Relaxed surfaces of YCoAsO (P4/nmm)

Miller indices refer to the conventional cell with roughly a = 3.9 Å, c = 8.1 Å. A slab's termination, or an adsorbate's site, needn't be the most stable one. Unless it was free, the lattice is the bulk crystal's, which may come from another functional.

A (001) slab (4 As, 4 Co, 4 O and 4 Y atoms, net moment 1.6 μB), relaxed in RPBE with the first 8 atoms held:
16
Lattice="3.9541 0 0 0 3.9541 0 0 0 29.912" pbc="T T F"
As 2.966 2.966 6.376
Co 2.966 0.989 7.632
Co 0.989 2.966 7.632
As 0.989 0.989 8.88
Y 2.966 2.966 10.625
O 2.966 0.989 11.731
O 0.989 2.966 11.731
Y 0.989 0.989 12.837
As 2.966 2.966 14.58
Co 2.966 0.989 15.824
Co 0.989 2.966 15.824
As 0.989 0.989 17.077
Y 2.966 2.966 18.572
O 2.966 0.989 19.846
O 0.989 2.966 19.846
Y 0.989 0.989 20.737

A (001) slab with N added as an adsorbate (16 As, 16 Co, 1 N, 16 O and 16 Y atoms, net moment 5.2 μB), relaxed in RPBE with the first 32 atoms held:
65
Lattice="7.9081 0 0 0 7.9081 0 0 0 29.912" pbc="T T F"
As 2.966 2.966 6.376
As 6.92 2.966 6.376
As 2.966 6.92 6.376
As 6.92 6.92 6.376
Co 2.966 0.989 7.632
Co 6.92 0.989 7.632
Co 0.989 2.966 7.632
Co 4.943 2.966 7.632
Co 2.966 4.943 7.632
Co 6.92 4.943 7.632
Co 0.989 6.92 7.632
Co 4.943 6.92 7.632
As 0.989 0.989 8.88
As 4.943 0.989 8.88
As 0.989 4.943 8.88
As 4.943 4.943 8.88
Y 2.966 2.966 10.625
Y 6.92 2.966 10.625
Y 2.966 6.92 10.625
Y 6.92 6.92 10.625
O 2.966 0.989 11.731
O 6.92 0.989 11.731
O 0.989 2.966 11.731
O 4.943 2.966 11.731
O 2.966 4.943 11.731
O 6.92 4.943 11.731
O 0.989 6.92 11.731
O 4.943 6.92 11.731
Y 0.989 0.989 12.837
Y 4.943 0.989 12.837
Y 0.989 4.943 12.837
Y 4.943 4.943 12.837
As 2.965 2.966 14.545
As 6.919 2.966 14.584
As 2.965 6.921 14.584
As 6.919 6.921 14.629
Co 2.965 0.997 15.787
Co 0.995 2.967 15.787
Co 4.935 2.967 15.787
Co 2.965 4.936 15.787
Co 6.919 1.003 15.86
Co 6.919 4.93 15.86
Co 1.002 6.921 15.86
Co 4.929 6.921 15.86
As 1.043 1.044 17.089
As 4.887 1.045 17.089
As 1.043 4.889 17.089
As 4.887 4.889 17.089
Y 6.919 6.921 18.417
Y 6.918 2.967 18.605
Y 2.965 6.922 18.604
Y 2.966 2.966 19.364
O 6.92 1.006 19.597
O 6.919 4.928 19.598
O 1.005 6.921 19.598
O 4.925 6.921 19.597
O 2.965 0.904 20.37
O 0.902 2.967 20.368
O 5.03 2.967 20.368
O 2.965 5.029 20.369
Y 0.723 0.725 20.887
Y 5.209 0.723 20.888
Y 0.724 5.208 20.885
Y 5.207 5.21 20.887
N 6.916 6.924 21.752

A (001) slab with O added as an adsorbate (16 As, 16 Co, 17 O and 16 Y atoms, net moment 6 μB), relaxed in RPBE with the first 32 atoms held:
65
Lattice="7.9081 0 0 0 7.9081 0 0 0 29.912" pbc="T T F"
As 2.966 2.966 6.376
As 6.92 2.966 6.376
As 2.966 6.92 6.376
As 6.92 6.92 6.376
Co 2.966 0.989 7.632
Co 6.92 0.989 7.632
Co 0.989 2.966 7.632
Co 4.943 2.966 7.632
Co 2.966 4.943 7.632
Co 6.92 4.943 7.632
Co 0.989 6.92 7.632
Co 4.943 6.92 7.632
As 0.989 0.989 8.88
As 4.943 0.989 8.88
As 0.989 4.943 8.88
As 4.943 4.943 8.88
Y 2.966 2.966 10.625
Y 6.92 2.966 10.625
Y 2.966 6.92 10.625
Y 6.92 6.92 10.625
O 2.966 0.989 11.731
O 6.92 0.989 11.731
O 0.989 2.966 11.731
O 4.943 2.966 11.731
O 2.966 4.943 11.731
O 6.92 4.943 11.731
O 0.989 6.92 11.731
O 4.943 6.92 11.731
Y 0.989 0.989 12.837
Y 4.943 0.989 12.837
Y 0.989 4.943 12.837
Y 4.943 4.943 12.837
As 2.983 2.966 14.574
As 6.903 2.966 14.574
As 2.967 6.92 14.589
As 6.918 6.92 14.589
Co 2.974 0.994 15.827
Co 6.912 0.994 15.827
Co 0.989 2.966 15.769
Co 4.943 2.966 15.849
Co 2.974 4.937 15.827
Co 6.912 4.937 15.827
Co 0.989 6.92 15.825
Co 4.943 6.92 15.831
As 0.989 1.026 17.051
As 4.943 0.992 17.097
As 0.989 4.905 17.051
As 4.943 4.939 17.097
Y 3.026 6.92 18.571
Y 6.859 6.92 18.571
Y 2.829 2.966 18.773
Y 7.056 2.966 18.773
O 0.989 6.92 19.481
O 4.943 2.966 19.839
O 2.962 0.954 19.916
O 6.923 0.954 19.916
O 2.962 4.977 19.916
O 6.923 4.977 19.916
O 4.943 6.92 19.942
O 0.989 2.966 20.091
Y 4.943 1.019 20.766
Y 4.943 4.912 20.766
Y 0.989 0.695 20.905
Y 0.989 5.236 20.905
O 0.989 6.92 22.203

A (001) slab (16 As, 16 Co, 16 O and 16 Y atoms, net moment 5.9 μB), relaxed in RPBE with the first 32 atoms held:
64
Lattice="7.9081 0 0 0 7.9081 0 0 0 29.912" pbc="T T F"
As 2.966 2.966 6.376
As 6.92 2.966 6.376
As 2.966 6.92 6.376
As 6.92 6.92 6.376
Co 2.966 0.989 7.632
Co 6.92 0.989 7.632
Co 0.989 2.966 7.632
Co 4.943 2.966 7.632
Co 2.966 4.943 7.632
Co 6.92 4.943 7.632
Co 0.989 6.92 7.632
Co 4.943 6.92 7.632
As 0.989 0.989 8.88
As 4.943 0.989 8.88
As 0.989 4.943 8.88
As 4.943 4.943 8.88
Y 2.966 2.966 10.625
Y 6.92 2.966 10.625
Y 2.966 6.92 10.625
Y 6.92 6.92 10.625
O 2.966 0.989 11.731
O 6.92 0.989 11.731
O 0.989 2.966 11.731
O 4.943 2.966 11.731
O 2.966 4.943 11.731
O 6.92 4.943 11.731
O 0.989 6.92 11.731
O 4.943 6.92 11.731
Y 0.989 0.989 12.837
Y 4.943 0.989 12.837
Y 0.989 4.943 12.837
Y 4.943 4.943 12.837
As 2.966 2.966 14.582
As 6.92 2.966 14.585
As 2.966 6.92 14.58
As 6.92 6.92 14.582
Co 2.966 0.988 15.823
Co 6.92 0.988 15.827
Co 0.99 2.966 15.827
Co 4.942 2.966 15.827
Co 2.966 4.943 15.823
Co 6.92 4.944 15.827
Co 0.99 6.92 15.823
Co 4.942 6.92 15.823
As 0.992 0.986 17.08
As 4.94 0.986 17.08
As 0.991 4.945 17.08
As 4.94 4.945 17.08
Y 2.966 2.966 18.58
Y 6.92 2.966 18.566
Y 2.966 6.92 18.598
Y 6.92 6.92 18.58
O 6.92 0.988 19.836
O 0.989 2.966 19.836
O 4.943 2.966 19.836
O 6.92 4.943 19.836
O 2.966 0.991 19.869
O 2.966 4.94 19.868
O 0.986 6.92 19.869
O 4.945 6.92 19.868
Y 0.979 0.998 20.749
Y 4.952 0.998 20.749
Y 0.979 4.933 20.749
Y 4.952 4.933 20.748
